Relaxed surfaces of Nb4SiC3 (P63/mmc)

Miller indices refer to the conventional cell with roughly a = 3.2 Å, c = 23.0 Å. A slab's termination, or an adsorbate's site, needn't be the most stable one. Unless it was free, the lattice is the bulk crystal's, which may come from another functional.

A (0001) slab (12 C, 16 Nb and 4 Si atoms), relaxed in RPBE with the first 16 atoms held:
32
Lattice="3.1988 0 0 0 5.5405 0 0 0 35.9188" pbc="T T F"
Si 0 2.03 5.949
Si 1.599 0.294 6.004
Nb 1.599 2.697 8.093
Nb 0 0.031 8.158
C 1.599 0.942 9.323
C 0 3.681 9.265
Nb 0 1.847 10.591
Nb 1.599 4.617 10.591
C 0 0 11.921
C 1.599 2.77 11.921
Nb 1.599 0.923 13.251
Nb 0 3.694 13.251
C 0 1.847 14.534
C 1.599 4.617 14.534
Nb 0 0 15.716
Nb 1.599 2.77 15.716
Si 1.599 0.921 17.713
Si 0 3.692 17.713
Nb 1.599 2.768 19.705
Nb 0 5.539 19.705
C 0 1.845 20.898
C 1.599 4.615 20.897
Nb 1.599 0.922 22.184
Nb 0 3.691 22.184
C 1.599 2.769 23.504
C 0 5.539 23.504
Nb 0 1.846 24.833
Nb 1.599 4.615 24.833
C 1.599 0.922 26.166
C 0 3.692 26.166
Nb 1.599 2.768 27.269
Nb 0 5.539 27.269

A (0001) slab with N added as an adsorbate (24 C, 1 N, 32 Nb and 8 Si atoms), relaxed in RPBE with the first 32 atoms held:
65
Lattice="3.1988 5.5405 0 -3.1988 5.5405 0 0 0 35.9188" pbc="T T F"
Si 0 2.03 5.949
Si 0 7.571 5.949
Si -1.599 5.835 6.004
Si 1.599 5.835 6.004
Nb -1.599 8.238 8.093
Nb 1.599 8.238 8.093
Nb 0 0.031 8.158
Nb 0 5.572 8.158
C 0 3.681 9.265
C -1.599 6.482 9.323
C 1.599 6.482 9.323
C 0 9.221 9.265
Nb 0 1.847 10.591
Nb -1.599 4.617 10.591
Nb 1.599 4.617 10.591
Nb 0 7.387 10.591
C 0 0 11.921
C -1.599 2.77 11.921
C 1.599 2.77 11.921
C 0 5.541 11.921
Nb 0 3.694 13.251
Nb -1.599 6.464 13.251
Nb 1.599 6.464 13.251
Nb 0 9.234 13.251
C 0 1.847 14.534
C -1.599 4.617 14.534
C 1.599 4.617 14.534
C 0 7.387 14.534
Nb 0 0 15.716
Nb -1.599 2.77 15.716
Nb 1.599 2.77 15.716
Nb 0 5.541 15.716
Si 0 3.69 17.705
Si -1.601 6.466 17.705
Si 1.601 6.466 17.705
Si 0 9.233 17.705
Nb 0 0 19.692
Nb -1.6 2.771 19.693
Nb 1.6 2.771 19.693
Nb 0 5.541 19.683
C 0 1.848 20.88
C -1.599 4.619 20.879
C 1.599 4.619 20.879
C 0 7.388 20.879
Nb 0 3.702 22.164
Nb -1.593 6.462 22.165
Nb 1.593 6.462 22.165
Nb 0 9.234 22.154
C 0 0.002 23.491
C -1.599 2.772 23.492
C 1.599 2.772 23.492
C 0 5.542 23.479
Nb 0 1.849 24.809
Nb -1.625 4.604 24.821
Nb 1.625 4.604 24.821
Nb 0 7.42 24.822
C 0 3.689 26.118
C -1.605 6.469 26.118
C 1.605 6.469 26.118
C 0 9.236 26.135
Nb 0 5.543 27.178
Nb 0 0.101 27.327
Nb -1.514 2.723 27.327
Nb 1.514 2.723 27.327
N 0 1.849 28.417

A (0001) slab with N added as an adsorbate (24 C, 1 N, 32 Nb and 8 Si atoms), relaxed in RPBE with the first 32 atoms held:
65
Lattice="3.1988 5.5405 0 -3.1988 5.5405 0 0 0 35.9188" pbc="T T F"
Si 0 2.03 5.949
Si 0 7.571 5.949
Si -1.599 5.835 6.004
Si 1.599 5.835 6.004
Nb -1.599 8.238 8.093
Nb 1.599 8.238 8.093
Nb 0 0.031 8.158
Nb 0 5.572 8.158
C 0 3.681 9.265
C -1.599 6.482 9.323
C 1.599 6.482 9.323
C 0 9.221 9.265
Nb 0 1.847 10.591
Nb -1.599 4.617 10.591
Nb 1.599 4.617 10.591
Nb 0 7.387 10.591
C 0 0 11.921
C -1.599 2.77 11.921
C 1.599 2.77 11.921
C 0 5.541 11.921
Nb 0 3.694 13.251
Nb -1.599 6.464 13.251
Nb 1.599 6.464 13.251
Nb 0 9.234 13.251
C 0 1.847 14.534
C -1.599 4.617 14.534
C 1.599 4.617 14.534
C 0 7.387 14.534
Nb 0 0 15.716
Nb -1.599 2.77 15.716
Nb 1.599 2.77 15.716
Nb 0 5.541 15.716
Si 0.002 3.69 17.706
Si -1.599 6.462 17.705
Si 1.599 6.46 17.707
Si -0.002 9.231 17.706
Nb -0.001 5.535 19.697
Nb -1.599 8.303 19.697
Nb 1.599 8.304 19.693
Nb 0.001 11.075 19.697
C 0.004 1.838 20.884
C -1.599 4.616 20.883
C 1.599 4.611 20.88
C -0.004 7.379 20.884
Nb 0.004 3.688 22.156
Nb -1.599 6.458 22.177
Nb 1.599 6.453 22.156
Nb -0.004 9.229 22.156
C 1.599 2.775 23.498
C 0.01 5.528 23.498
C 3.189 5.528 23.498
C 1.599 8.304 23.488
Nb -0.024 1.854 24.823
Nb -1.599 4.582 24.822
Nb 0.024 7.394 24.823
Nb 1.599 4.609 24.858
C -1.599 6.457 25.97
C -0.013 3.679 26.179
C 1.599 6.472 26.178
C 0.013 9.219 26.179
Nb -3.115 5.582 27.309
Nb -0.084 5.582 27.309
Nb -1.599 8.207 27.309
Nb 1.599 8.303 27.26
N -1.599 6.455 28.436

A (0001) slab (24 C, 32 Nb and 8 Si atoms), relaxed in RPBE with the first 32 atoms held:
64
Lattice="3.1988 5.5405 0 -3.1988 5.5405 0 0 0 35.9188" pbc="T T F"
Si 0 2.03 5.949
Si 0 7.571 5.949
Si -1.599 5.835 6.004
Si 1.599 5.835 6.004
Nb -1.599 8.238 8.093
Nb 1.599 8.238 8.093
Nb 0 0.031 8.158
Nb 0 5.572 8.158
C 0 3.681 9.265
C -1.599 6.482 9.323
C 1.599 6.482 9.323
C 0 9.221 9.265
Nb 0 1.847 10.591
Nb -1.599 4.617 10.591
Nb 1.599 4.617 10.591
Nb 0 7.387 10.591
C 0 0 11.921
C -1.599 2.77 11.921
C 1.599 2.77 11.921
C 0 5.541 11.921
Nb 0 3.694 13.251
Nb -1.599 6.464 13.251
Nb 1.599 6.464 13.251
Nb 0 9.234 13.251
C 0 1.847 14.534
C -1.599 4.617 14.534
C 1.599 4.617 14.534
C 0 7.387 14.534
Nb 0 0 15.716
Nb -1.599 2.77 15.716
Nb 1.599 2.77 15.716
Nb 0 5.541 15.716
Si 0 3.691 17.708
Si -1.6 6.464 17.708
Si 1.6 6.464 17.708
Si 0 9.232 17.708
Nb 0 5.538 19.695
Nb -1.599 8.308 19.695
Nb 1.599 8.308 19.695
Nb 0 11.079 19.695
C 0 1.845 20.894
C -1.599 4.615 20.893
C 1.599 4.615 20.893
C 0 7.385 20.893
Nb 0 3.69 22.18
Nb -1.6 6.462 22.18
Nb 1.6 6.462 22.18
Nb 0 9.231 22.18
C 0 5.538 23.499
C -1.599 8.309 23.499
C 1.599 8.309 23.499
C 0 11.079 23.499
Nb 0 1.845 24.832
Nb -1.599 4.615 24.831
Nb 1.599 4.615 24.831
Nb 0 7.386 24.832
C 0 3.692 26.167
C -1.599 6.462 26.167
C 1.599 6.462 26.167
C 0 9.232 26.167
Nb 0 5.539 27.265
Nb -1.599 8.309 27.266
Nb 1.599 8.309 27.266
Nb 0 11.079 27.265
